Relaxed structures: amorphous SiO2/HfO2 with an oxide layer of 75% Ce and 25% La

Each slab has the added oxide between SiO2 below and HfO2 above. Learned potentials melted, quenched and relaxed it. DFT then relaxed only its middle, for up to 12 steps.

A slab (Ce6Hf24La2O111Si24), relaxed in r2SCAN:
167
Lattice="10.5 0 0 0 10.5 0 0 0 30" pbc="T T F"
O 7.008 1.477 5.485
O 7.602 4.289 5.518
O 7.91 9.407 5.57
O 3.692 1.853 5.685
O 8.846 6.849 5.743
O 3.615 4.779 5.785
O 2.352 7.379 5.86
O 5.194 10.15 5.889
O 0.074 8.82 6.093
Si 6.789 10.482 6.129
O 2.514 9.981 6.187
Si 7.038 2.917 6.254
Si 9.007 8.393 6.296
Si 3.836 0.393 6.439
Si 3.943 3.288 6.439
Si 7.943 5.652 6.39
Si 2.973 6.073 6.608
Si 1.629 8.667 6.581
O 6.534 6.389 6.702
O 5.534 3.272 6.795
O 8.116 2.613 7.42
O 1.665 5.462 7.359
O 4.109 6.675 7.614
O 2.869 3.189 7.669
O 6.96 10.434 7.75
O 8.678 5.124 7.754
O 8.649 8.45 7.894
O 3.984 0.674 8.044
O 0.127 3.354 7.973
Si 5.672 6.67 8.033
Si 1.584 4.051 8.137
O 1.655 8.47 8.207
Si 9.042 3.619 8.268
O 6.181 8.06 8.729
Si 7.398 9.168 8.67
O 5.913 5.393 9.002
Si 3.373 0.811 9.562
O 1.924 4.426 9.675
Si 2.094 8.493 9.749
O 8.662 3.424 9.793
O 2.24 1.916 9.852
O 7.779 9.658 10.146
O 2.581 9.986 10.056
O 3.27 7.527 10.29
O 4.596 1.077 10.552
Si 5.847 4.956 10.581
O 0.768 8.171 10.666
Si 1.895 3.226 10.765
O 5.871 3.35 10.817
O 9.246 1.193 11.076
Si 9.324 2.82 11.134
O 0.362 3.123 11.183
O 4.485 5.473 11.28
O 9.708 6.016 11.311
Si 8.052 0.105 11.439
O 7.079 5.614 11.416
Si 5.483 1.944 11.576
Si 3.361 6.578 11.628
Si 0.5 6.91 11.715
O 6.793 1.017 11.8
O 1.837 5.995 11.771
O 2.718 3.309 12.114
Si 8.491 5.343 12.18
O 8.62 3.708 12.279
O 8.725 9.8 12.647
Ce 0.45 10.237 12.715
O 3.697 7.282 13.033
O 4.9 2.222 13.051
O 0.316 7.652 13.126
O 2.474 0.237 13.32
O 0.417 1.647 13.522
O 8.54 5.886 13.683
Ce 2.414 2.235 13.988
Ce 5.725 3.925 14.329
O 7.476 2.914 14.713
O 5.761 6.134 14.675
O 0.089 9.573 14.807
O 3.518 4.857 14.899
Hf 3.909 6.947 14.992
Ce 9.919 6.893 15.036
O 2.665 8.619 15.439
O 4.098 2.45 15.643
Si 1.406 9.551 15.793
O 5.285 8.333 15.863
O 1.069 6.202 16.143
O 8.341 7.867 16.147
La 4.451 10.476 16.094
O 1.984 0.532 16.155
La 8.461 10.218 16.345
O 6.266 4.36 16.451
O 9.251 4.911 16.491
O 9.521 1.749 16.639
Hf 8.068 3.25 16.566
O 1.608 3.422 16.821
Hf 3.521 4.04 16.806
Ce 6.571 6.595 16.778
O 6.625 1.225 16.858
O 4.106 6.063 17.124
O 0.599 8.959 17.081
Hf 0.454 5.026 17.663
Ce 0.661 1.551 18.119
O 4.214 0.378 18.365
O 4.552 3.2 18.431
O 7.446 3.191 18.538
O 9.401 10.242 18.523
O 5.389 7.703 18.623
Hf 5.979 1.693 18.741
O 10.142 3.442 18.713
O 7.519 6.212 18.713
O 2.449 4.883 18.817
O 10.275 6.674 18.765
O 6.633 10.109 18.93
Hf 0.613 8.552 18.988
Hf 3.772 6.503 19.114
O 2.386 7.798 19.365
O 1.48 10.294 19.422
Si 5.948 8.805 19.639
O 2.144 2.087 19.719
Hf 3.274 0.202 20.105
Hf 3.463 3.495 20.126
Hf 8.687 6.809 20.123
Hf 8.695 3.175 20.151
Hf 8.371 10.366 20.228
O 7.273 1.58 20.358
O 7.278 8.42 20.491
O 9.78 1.534 20.605
O 4.588 1.755 20.622
O 4.468 5.245 20.565
O 9.816 8.63 20.607
O 4.659 9.099 20.588
O 9.39 5.049 20.719
O 3.323 3.417 22.298
O 8.573 3.406 22.299
O 3.322 6.925 22.302
O 8.573 6.909 22.303
O 3.323 10.423 22.305
O 8.572 10.405 22.305
O 0.602 3.413 22.5
O 5.852 3.414 22.494
O 0.6 6.918 22.502
O 5.852 6.917 22.497
O 0.602 10.416 22.501
O 5.852 10.414 22.498
Hf 4.737 1.664 22.784
Hf 9.988 1.663 22.786
Hf 4.74 5.165 22.78
Hf 9.99 5.163 22.785
Hf 4.735 8.666 22.787
Hf 9.986 8.665 22.789
Hf 2.078 3.416 23.887
Hf 7.325 3.408 23.884
Hf 2.075 6.919 23.889
Hf 7.323 6.909 23.887
Hf 2.073 10.418 23.892
Hf 7.322 10.409 23.889
O 0.927 1.668 24.317
O 3.37 1.672 24.26
O 6.176 1.662 24.312
O 8.617 1.657 24.257
O 0.932 5.168 24.312
O 3.373 5.169 24.253
O 6.179 5.162 24.308
O 8.622 5.153 24.258
O 0.925 8.671 24.318
O 3.368 8.67 24.262
O 6.175 8.662 24.315
O 8.617 8.654 24.263

A slab (Ce6Hf24La2O111Si24), relaxed in r2SCAN:
167
Lattice="10.5 0 0 0 10.5 0 0 0 30" pbc="T T F"
O 0.666 5.363 5.429
O 9.705 2.914 5.511
O 2.442 7.147 5.799
O 10.183 0.298 5.938
O 4.953 0.424 5.87
O 7.594 1.298 5.949
O 0.193 8.203 6.035
O 2.316 9.972 6.036
Si 10.303 4.247 6.245
Si 9.18 1.547 6.288
O 4.221 5.457 6.277
Si 0.956 6.766 6.252
O 5.508 2.968 6.405
O 6.653 5.391 6.542
O 4.506 8.368 6.497
Si 0.749 9.684 6.501
Si 6.073 1.426 6.552
Si 3.874 9.891 6.572
O 9.153 5.271 6.703
Si 3.725 6.947 6.735
Si 5.353 4.503 6.922
Si 7.882 5.614 7.548
O 0.578 3.699 7.566
O 9.308 1.839 7.886
O 0.909 6.389 7.851
O 6.154 0.969 8.117
O 0.769 9.697 8.134
O 3.804 10.355 8.136
O 7.91 7.113 8.198
O 3.369 6.848 8.331
O 5.13 4.514 8.543
Si 10.492 2.656 8.661
O 7.689 4.542 8.769
O 1.204 1.643 9.039
Si 2.011 6.292 9.037
Si 4.909 0.551 9.086
Si 1.233 0.006 9.493
Si 6.326 4.734 9.619
O 4.384 1.961 9.715
O 2.295 4.873 9.722
Si 7.957 7.217 9.794
O 10.042 3.367 10.047
O 9.537 7.033 10.052
O 1.461 7.392 10.234
O 6.726 6.179 10.339
O 2.566 10.153 10.306
O 0.091 9.715 10.436
O 5.428 10.198 10.387
O 7.53 8.574 10.51
Si 0.021 8.129 10.809
O 5.925 3.814 10.867
Si 4.732 2.692 11.098
Si 2.566 4.806 11.361
Si 10.135 3.833 11.64
O 3.447 3.421 11.745
La 3.301 8.449 11.709
O 3.462 6.073 11.751
Si 5.94 0.115 11.902
O 8.981 4.968 11.889
O 1.088 4.559 11.966
Si 8.029 8.876 12.056
O 5.35 1.61 12.153
O 9.528 8.31 12.154
O 7.543 10.45 12.168
O 10.012 2.586 12.65
O 1.399 8.294 12.843
Ce 7.107 5.418 12.852
O 5.298 9.504 12.897
O 7.201 7.956 13.1
O 7.019 3.505 13.285
O 3.181 0.382 13.763
O 10.399 10.2 13.991
O 5.252 7.084 14.232
Si 0.673 8.81 14.211
Si 5.885 8.609 14.276
Hf 10.174 1.619 14.406
Ce 3.737 2.479 14.581
O 4.893 4.273 14.577
O 1.434 2.494 14.914
O 7.48 5.503 15.002
Si 3.274 10.041 15.136
Hf 6.932 3.3 15.246
O 10.343 7.739 15.152
O 4.727 9.289 15.245
O 8.583 2.322 15.341
O 2.031 8.956 15.275
O 7.091 9.038 15.333
O 5.652 1.773 15.463
Hf 5.146 5.865 15.859
O 3.178 0.699 16.284
Ce 8.242 7.122 16.406
O 0.02 0.897 16.45
O 3.332 6.107 16.56
O 2.993 3.488 16.76
Ce 1.375 6.892 16.765
O 6.221 4.344 16.876
Hf 1.628 1.934 16.954
O 6.211 7.081 17.037
La 6.194 0.009 17.083
O 10.042 5.767 17.232
O 0.987 8.34 18.242
O 8.567 8.337 18.181
O 8.133 0.661 18.3
Ce 10.028 10.206 18.33
O 4.716 9.402 18.396
O 1.044 3.351 18.471
O 1.466 0.759 18.569
Hf 3.172 4.351 18.627
O 4.795 2.919 18.668
O 8.257 3.303 18.66
Hf 6.398 4.357 18.867
O 1.973 6.026 18.934
Hf 9.8 4.596 18.994
O 4.757 5.566 19.1
O 7.811 5.822 19.109
Ce 4.786 7.873 19.652
Hf 8.094 1.823 20.107
Hf 1.183 7.488 20.128
Hf 8.408 7.499 20.092
O 6.383 0.778 20.21
O 9.951 0.94 20.195
Hf 1.284 1.977 20.217
O 10.071 6.183 20.216
Hf 4.69 1.769 20.312
O 2.897 3.509 20.476
O 10.031 8.725 20.535
O 2.98 0.908 20.564
O 6.522 3.367 20.645
O 10.085 3.454 20.649
O 2.913 8.408 20.591
O 6.666 8.393 20.555
O 1.259 2.23 22.28
O 4.761 2.227 22.275
O 8.26 2.231 22.274
O 1.267 7.48 22.262
O 4.761 7.478 22.273
O 8.261 7.481 22.265
O 1.267 4.755 22.464
O 4.764 4.755 22.465
O 8.264 4.758 22.463
O 1.265 10.01 22.459
O 4.766 10.006 22.471
O 8.263 10.008 22.466
Hf 10.014 8.896 22.744
Hf 3.015 3.639 22.758
Hf 6.514 3.641 22.754
Hf 10.013 3.643 22.759
Hf 3.013 8.892 22.75
Hf 6.515 8.893 22.756
Hf 1.267 6.232 23.848
Hf 1.263 0.975 23.86
Hf 4.765 0.978 23.86
Hf 8.264 0.979 23.858
Hf 4.766 6.226 23.855
Hf 8.265 6.231 23.851
O 3.014 2.272 24.234
O 6.512 2.272 24.229
O 10.007 2.275 24.236
O 3.009 7.524 24.225
O 6.517 7.521 24.228
O 10.015 7.526 24.215
O 3.017 5.081 24.28
O 6.515 5.079 24.279
O 10.016 5.086 24.278
O 3.01 10.329 24.279
O 6.517 10.329 24.287
O 10.016 10.331 24.276

A slab (Ce6Hf24La2O111Si24), relaxed in r2SCAN:
167
Lattice="10.5 0 0 0 10.5 0 0 0 30" pbc="T T F"
O 9.567 7.525 5.326
O 6.724 8.22 5.304
O 1.742 6.793 5.782
O 4.538 7.1 5.825
Si 8.147 7.855 6.094
Si 5.357 8.448 6.243
Si 0.199 6.823 6.304
O 7.968 3.675 6.474
O 10.166 5.298 6.554
Si 3.17 6.574 6.554
O 4.016 9.436 6.585
O 6.979 1.038 6.767
O 5.403 3.307 6.754
O 3.407 5.007 6.806
O 7.877 6.436 6.939
O 8.493 9.266 6.876
Si 6.842 2.643 7.102
Si 8.683 5.002 7.16
O 6.141 8.973 7.6
Si 7.304 10.127 7.588
Si 4.506 4.257 7.721
O 0.11 7.643 7.706
O 3.148 7.397 7.958
Si 3.329 9.028 8.033
O 1.824 9.548 8.283
O 5.345 5.358 8.634
O 6.963 2.756 8.712
O 3.683 3.305 8.732
O 8.854 4.557 8.733
Si 0.592 8.653 8.87
O 7.638 0.006 9.114
O 4.172 9.455 9.349
O 9.391 1.949 9.36
O 10.077 9.801 9.353
Si 8.338 3.214 9.5
Si 9.021 0.409 9.802
Si 5.244 5.738 10.232
O 1.02 7.865 10.205
Si 3.533 3.4 10.37
O 5.278 7.344 10.432
Ce 3.476 0.376 10.763
O 2.073 2.877 10.799
O 3.913 4.945 10.756
O 4.534 2.263 10.99
O 8.239 3.406 11.098
O 6.477 5.2 11.127
O 8.713 0.209 11.373
Si 0.583 7.6 11.74
O 0.033 6.088 11.83
Si 5.524 8.234 11.792
O 1.744 0.324 11.884
O 4.893 9.713 11.93
O 7.165 8.421 11.965
Si 7.299 4.257 12.16
O 9.842 8.544 12.214
Si 8.447 9.38 12.298
Ce 0.885 2.139 12.586
O 1.949 7.773 12.639
O 4.68 7.257 12.856
O 8.277 5.264 13.064
O 6.489 3.337 13.161
Si 9.918 5.404 13.171
O 0.016 3.928 13.273
O 2.684 5.376 13.343
Si 3.165 6.937 13.36
O 2.842 2.698 13.698
O 8.222 10.021 13.723
O 10.29 1.193 14.199
La 5.366 1.724 14.259
Si 2.826 4.146 14.432
O 10.188 6.399 14.438
Si 9.02 0.461 14.787
O 3.175 7.363 14.944
O 4.296 4.415 15.108
O 5.447 10.169 15.21
O 7.942 1.589 15.289
O 1.714 4.206 15.634
La 8.179 6.404 15.882
O 9.534 9.829 15.855
Ce 1.187 7.543 15.97
O 6.117 7.773 16.202
O 3.439 1.601 16.542
O 5.814 2.585 16.52
O 9.216 4.29 16.475
Ce 4.578 6.057 16.514
Si 5.907 9.382 16.507
Hf 7.835 2.861 16.867
Hf 0.555 3.386 16.995
O 10.065 6.899 17.079
O 1.437 9.397 17.111
O 6.646 5.071 17.191
O 9.679 1.914 17.283
O 2.604 6.416 17.265
O 7.209 10.026 17.304
Si 4.419 2.586 17.355
O 4.867 9.581 17.822
O 3.949 4.042 17.922
Ce 9.638 10.281 17.979
Ce 2.809 0.069 18.225
O 1.597 2.147 18.308
O 0.716 4.614 18.603
O 7.435 2.051 18.651
O 4.681 1.689 18.783
O 4.701 6.483 18.883
O 7.928 7.049 18.854
Hf 6.352 0.205 19.088
Hf 9.879 6.191 19.085
Hf 2.65 5.514 19.232
O 9.917 8.447 19.162
Hf 6.621 5.586 19.256
O 8.44 4.516 19.485
O 1.242 6.917 19.522
O 0.928 0.115 19.633
O 8.231 10.303 19.645
O 3.015 9.058 20.05
Hf 1.221 2.181 20.29
O 2.706 3.774 20.344
O 6.034 3.97 20.371
O 6.135 9.166 20.359
Hf 7.911 2.812 20.465
Hf 4.567 7.851 20.51
Hf 4.459 2.75 20.591
Hf 8.242 8.43 20.605
Hf 0.906 8.704 20.598
O 9.77 2.08 20.745
O 6.251 1.439 20.918
O 2.932 1.303 20.954
O 3.163 6.42 20.991
O 6.336 6.67 20.974
O 9.608 6.682 20.999
O 9.785 9.359 21.496
O 1.056 2.557 22.614
O 4.568 2.559 22.611
O 8.061 2.564 22.611
O 1.065 7.807 22.606
O 4.559 7.809 22.608
O 8.06 7.812 22.605
O 1.059 0.03 22.803
O 4.56 0.031 22.807
O 8.06 0.035 22.802
O 1.062 5.277 22.802
O 4.561 5.28 22.798
O 8.061 5.285 22.806
Hf 2.81 1.144 23.094
Hf 6.31 1.15 23.096
Hf 9.81 1.15 23.095
Hf 2.811 6.396 23.089
Hf 6.31 6.398 23.088
Hf 9.812 6.396 23.089
Hf 1.06 3.811 24.197
Hf 4.562 3.812 24.193
Hf 8.06 3.812 24.197
Hf 1.059 9.057 24.192
Hf 4.559 9.059 24.195
Hf 8.059 9.062 24.19
O 2.813 2.515 24.563
O 6.314 2.517 24.571
O 9.808 2.516 24.572
O 2.811 4.957 24.619
O 6.308 4.96 24.617
O 9.812 4.959 24.62
O 2.811 7.763 24.564
O 6.309 7.766 24.563
O 9.812 7.766 24.56
O 2.807 10.206 24.622
O 6.31 10.208 24.62
O 9.808 10.207 24.619

A slab (Ce6Hf24La2O111Si24), relaxed in r2SCAN:
167
Lattice="10.5 0 0 0 10.5 0 0 0 30" pbc="T T F"
O 8.241 4.316 5.392
O 5.349 4.508 5.525
O 0.232 5.026 5.511
O 10.277 2.437 5.914
O 2.716 5.594 5.925
O 0.695 7.567 5.982
Si 9.689 3.949 6.098
Si 6.854 4.629 6.207
O 0.072 10.287 6.16
Si 1.188 6.043 6.329
O 2.595 9.152 6.341
O 8.18 1.117 6.354
Si 3.985 4.705 6.45
O 5.634 1.477 6.574
Si 0.996 9.025 6.649
Si 9.772 1.103 6.712
O 3.477 3.138 6.689
O 6.851 6.189 6.717
O 5.046 8.304 7.153
Si 7.044 1.832 7.269
Si 4.295 1.884 7.386
O 6.988 3.467 7.358
Si 3.743 9.258 7.49
O 3.729 0.395 7.703
O 9.613 4.097 7.725
O 4.532 5.652 7.701
Si 5.669 6.847 7.656
O 0.929 5.877 7.94
O 0.747 9.041 8.259
O 9.845 1.242 8.364
O 7.288 1.22 8.765
O 4.702 2.615 8.771
Si 10.188 5.199 8.763
O 3.22 8.6 8.883
O 8.946 6.193 9.048
O 6.398 7.083 9.081
Si 1.73 8.39 9.505
Si 8.713 1.265 9.559
Si 7.579 6.368 9.922
O 1.964 6.767 9.932
O 0.252 4.439 10.091
O 7.115 4.826 10.059
Si 4.418 3.153 10.243
O 3.929 4.711 10.299
O 8.461 2.57 10.543
O 9.014 0.031 10.551
O 3.331 2.195 10.949
Si 3.002 5.955 10.868
O 1.4 9.048 10.902
Si 7.277 3.573 11.013
O 5.789 2.922 11.105
O 7.466 7.187 11.297
Si 0.489 4.699 11.694
O 3.894 7.025 11.69
O 10.102 6.06 11.888
O 4.05 10.102 11.853
O 2.074 5.131 11.972
Si 3.403 1.069 12.136
Si 8.757 10.094 12.103
Ce 5.674 8.38 12.155
O 7.151 9.947 12.314
O 9.494 8.672 12.418
O 1.828 0.799 12.524
O 7.557 4.06 12.539
O 0.208 3.478 12.688
Si 9.557 7.141 12.946
La 2.154 8.854 13.004
O 9.28 0.735 13.155
O 4.164 1.772 13.391
O 8.295 6.507 13.708
Si 7.399 5.162 13.802
Ce 3.946 4.072 13.875
O 5.867 5.685 13.897
O 4.606 8.482 13.996
O 0.253 7.281 14.08
Ce 0.779 1.882 14.152
Ce 7.576 1.897 14.287
O 2.217 3.257 14.875
O 7.947 4.139 14.909
O 2.345 0.053 14.951
O 6.489 0.424 14.951
O 3.542 5.677 15.076
O 5.43 3.109 15.204
Ce 4.328 0.165 15.589
O 9.393 2.189 15.565
Hf 5.01 7.112 15.638
Si 10.408 7.035 15.708
O 9.982 5.493 15.976
O 6.835 7.56 16.018
O 9.45 8.199 16.249
O 1.325 7.221 16.456
O 4.264 8.777 16.545
Si 5.573 3.185 16.843
Hf 9.111 3.857 16.766
La 2.253 5.086 17.131
O 5.392 1.592 17.215
O 6.948 3.972 17.222
O 0.54 3.54 17.546
O 4.367 3.97 17.568
O 4.806 6.461 17.58
Hf 7.794 8.223 17.629
O 6.245 9.578 18.348
O 9.159 6.865 18.447
O 9.015 9.701 18.361
Ce 0.543 8.306 18.458
O 2.724 7.457 18.617
O 8.946 3.28 18.733
Hf 4.658 8.316 18.704
O 3.719 10.285 18.745
Hf 5.608 5.055 19.056
O 6.68 7.11 19.129
Hf 5.56 0.961 19.197
O 5.99 2.969 19.451
O 1.793 4.888 19.493
Hf 0.451 3.405 19.605
O 0.743 10.028 19.802
O 1.806 2.004 19.874
O 7.372 0.943 20.061
O 0.763 7.261 20.199
Hf 9.114 10.35 20.218
Hf 2.592 0.314 20.326
Hf 8.476 6.492 20.297
Hf 7.844 3.006 20.364
O 7.15 4.948 20.377
Hf 2.601 6.548 20.397
O 4.325 5.323 20.486
O 4.083 8.281 20.663
O 4.389 1.214 20.798
O 9.676 1.776 20.768
O 9.674 4.821 20.757
O 9.073 8.438 20.808
O 3.018 3.217 22.433
O 8.268 3.211 22.433
O 3.017 6.712 22.432
O 8.267 6.714 22.432
O 3.016 10.211 22.431
O 8.266 10.213 22.434
O 0.297 3.212 22.629
O 5.546 3.212 22.631
O 0.295 6.708 22.629
O 5.546 6.714 22.628
O 0.293 10.211 22.629
O 5.547 10.213 22.629
Hf 4.434 1.462 22.913
Hf 9.682 1.462 22.915
Hf 4.432 4.963 22.916
Hf 9.682 4.96 22.916
Hf 4.432 8.463 22.915
Hf 9.681 8.459 22.915
Hf 1.77 3.211 24.019
Hf 7.02 3.212 24.02
Hf 1.769 6.709 24.019
Hf 7.018 6.712 24.018
Hf 1.768 10.21 24.016
Hf 7.02 10.212 24.02
O 0.625 1.462 24.442
O 3.066 1.463 24.384
O 5.874 1.462 24.444
O 8.317 1.465 24.391
O 0.623 4.96 24.445
O 3.066 4.965 24.391
O 5.873 4.964 24.443
O 8.314 4.963 24.387
O 0.625 8.46 24.439
O 3.067 8.462 24.39
O 5.875 8.464 24.442
O 8.317 8.462 24.391

A slab (Ce6Hf24La2O111Si24), relaxed in r2SCAN:
167
Lattice="10.5 0 0 0 10.5 0 0 0 30" pbc="T T F"
O 6.974 1.133 5.36
O 4.211 0.313 5.541
O 1.548 0.157 5.584
O 9.504 0.503 5.55
O 8.792 3.213 5.55
Si 8.408 1.641 5.949
O 10.424 8.464 6.078
Si 5.689 0.572 6.211
O 9.564 5.928 6.198
Si 0.152 10.073 6.244
Si 2.854 0.858 6.256
O 3.076 2.492 6.331
Si 8.686 4.574 6.495
O 7.142 5.053 6.477
O 6.045 9.573 6.705
Si 9.586 7.378 6.975
O 4.683 4.481 7.094
O 8.088 7.968 7.074
O 5.433 1.809 7.247
Si 4.251 2.934 7.393
Si 5.97 5.375 7.541
O 8.391 1.663 7.584
O 5.741 6.997 7.62
Si 6.633 8.383 7.618
O 2.651 0.529 7.867
O 0.504 2.255 7.922
O 0.215 10.229 7.879
O 9.149 4.119 7.989
Si 9.465 2.589 8.386
Si 1.196 0.878 8.501
O 10.138 7.206 8.509
O 3.826 2.789 8.933
O 6.43 4.784 8.976
O 6.766 9.087 9.06
O 9.443 2.215 10.001
Si 0.179 7.394 10.016
O 1.232 1.019 10.089
O 1.415 8.393 10.121
O 4.378 8.924 10.352
Si 6.008 9.438 10.444
Si 3.775 3.208 10.484
Si 6.055 5.025 10.525
O 2.803 4.501 10.566
O 0.564 5.904 10.594
O 4.958 6.211 10.686
O 6.148 0.413 10.965
Si 0.185 1.931 11.045
O 5.291 3.655 11.017
O 9.473 7.947 10.989
O 7.399 5.316 11.34
Si 1.448 4.835 11.381
Si 4.75 7.645 11.382
O 3.375 2.021 11.478
O 0.699 3.392 11.504
O 6.256 8.27 11.62
La 2.146 9.772 11.675
O 0.376 1.05 12.375
O 3.608 7.7 12.516
Si 9.495 7.996 12.615
La 5.42 1.502 12.798
O 1.792 5.207 12.925
Si 7.773 5.428 12.925
O 0.57 8.155 13.081
O 8.532 9.226 13.098
O 8.853 6.612 13.204
O 8.436 4.019 13.348
O 3.213 0.566 13.552
O 6.375 5.609 13.733
Ce 2.109 2.272 13.796
O 7.805 1.172 13.963
O 4.294 3.198 13.98
Ce 2.256 6.922 14.168
O 6.074 9.805 14.246
Si 7.747 10.062 14.228
O 0.269 2.966 14.745
Hf 8.666 2.837 14.894
Hf 5.267 4.57 15.024
O 3.53 8.677 15.306
O 3.542 5.668 15.396
Si 5.01 9.389 15.489
O 8.469 9.699 15.638
O 6.902 3.402 15.706
O 0.725 10.213 15.683
O 0.917 7.313 16.029
O 2.339 2.147 16.163
O 4.688 0.258 16.28
O 5.94 8.361 16.297
O 9.415 1.466 16.409
Si 9.745 10.374 16.394
O 9.342 4.242 16.502
O 8.215 6.915 16.67
Hf 0.594 2.996 16.847
O 4.636 3.567 16.819
O 5.877 5.765 16.757
Hf 10.034 6.113 16.926
Si 6.672 7.16 17.063
Ce 1.926 9.124 17.071
O 1.277 4.861 17.246
Hf 3.94 1.755 17.381
Ce 3.469 5.242 17.798
O 10.083 9.533 17.768
Ce 6.75 3.865 18.041
O 2.868 7.498 18.345
O 2.819 0.346 18.419
O 5.784 1.75 18.602
O 10.46 2.401 18.586
O 6.453 7.449 18.642
O 2.898 3.021 18.752
O 9.927 6.645 18.829
O 5.338 4.672 19.103
O 8.514 4.144 19.695
O 2.716 5.39 19.934
Ce 9.609 9.003 20.027
O 1.562 9.195 20.093
O 9.731 0.369 20.169
O 7.254 9.738 20.182
Hf 9.697 2.451 20.333
Hf 2.545 7.369 20.345
Hf 2.778 0.252 20.386
Hf 6.073 0.907 20.368
O 4.621 9.782 20.409
Hf 9.55 5.65 20.5
Hf 6.132 8.101 20.452
Hf 2.375 3.533 20.576
O 0.461 4.171 20.676
O 1.251 1.723 20.975
O 4.163 1.79 20.998
O 7.751 1.835 20.984
O 7.967 7.039 20.983
O 4.414 7.148 21.036
O 0.685 6.92 21.065
O 2.604 3.146 22.658
O 6.115 3.143 22.661
O 9.612 3.145 22.661
O 2.608 8.393 22.653
O 6.116 8.393 22.655
O 9.611 8.394 22.654
O 6.108 5.864 22.85
O 2.606 0.616 22.853
O 6.112 0.616 22.85
O 9.608 0.617 22.856
O 2.61 5.865 22.854
O 9.607 5.864 22.854
Hf 0.858 1.732 23.145
Hf 4.359 1.73 23.137
Hf 7.86 1.734 23.142
Hf 0.858 6.979 23.135
Hf 4.36 6.98 23.138
Hf 7.859 6.982 23.136
Hf 2.607 4.394 24.245
Hf 6.108 4.396 24.244
Hf 9.608 4.394 24.247
Hf 2.607 9.641 24.24
Hf 6.111 9.645 24.24
Hf 9.608 9.642 24.241
O 0.86 3.098 24.621
O 4.356 3.099 24.609
O 7.863 3.099 24.619
O 0.861 8.345 24.61
O 4.36 8.348 24.609
O 7.862 8.348 24.611
O 0.857 0.287 24.671
O 4.359 0.289 24.663
O 7.858 0.291 24.67
O 0.857 5.541 24.668
O 4.36 5.542 24.671
O 7.855 5.543 24.668
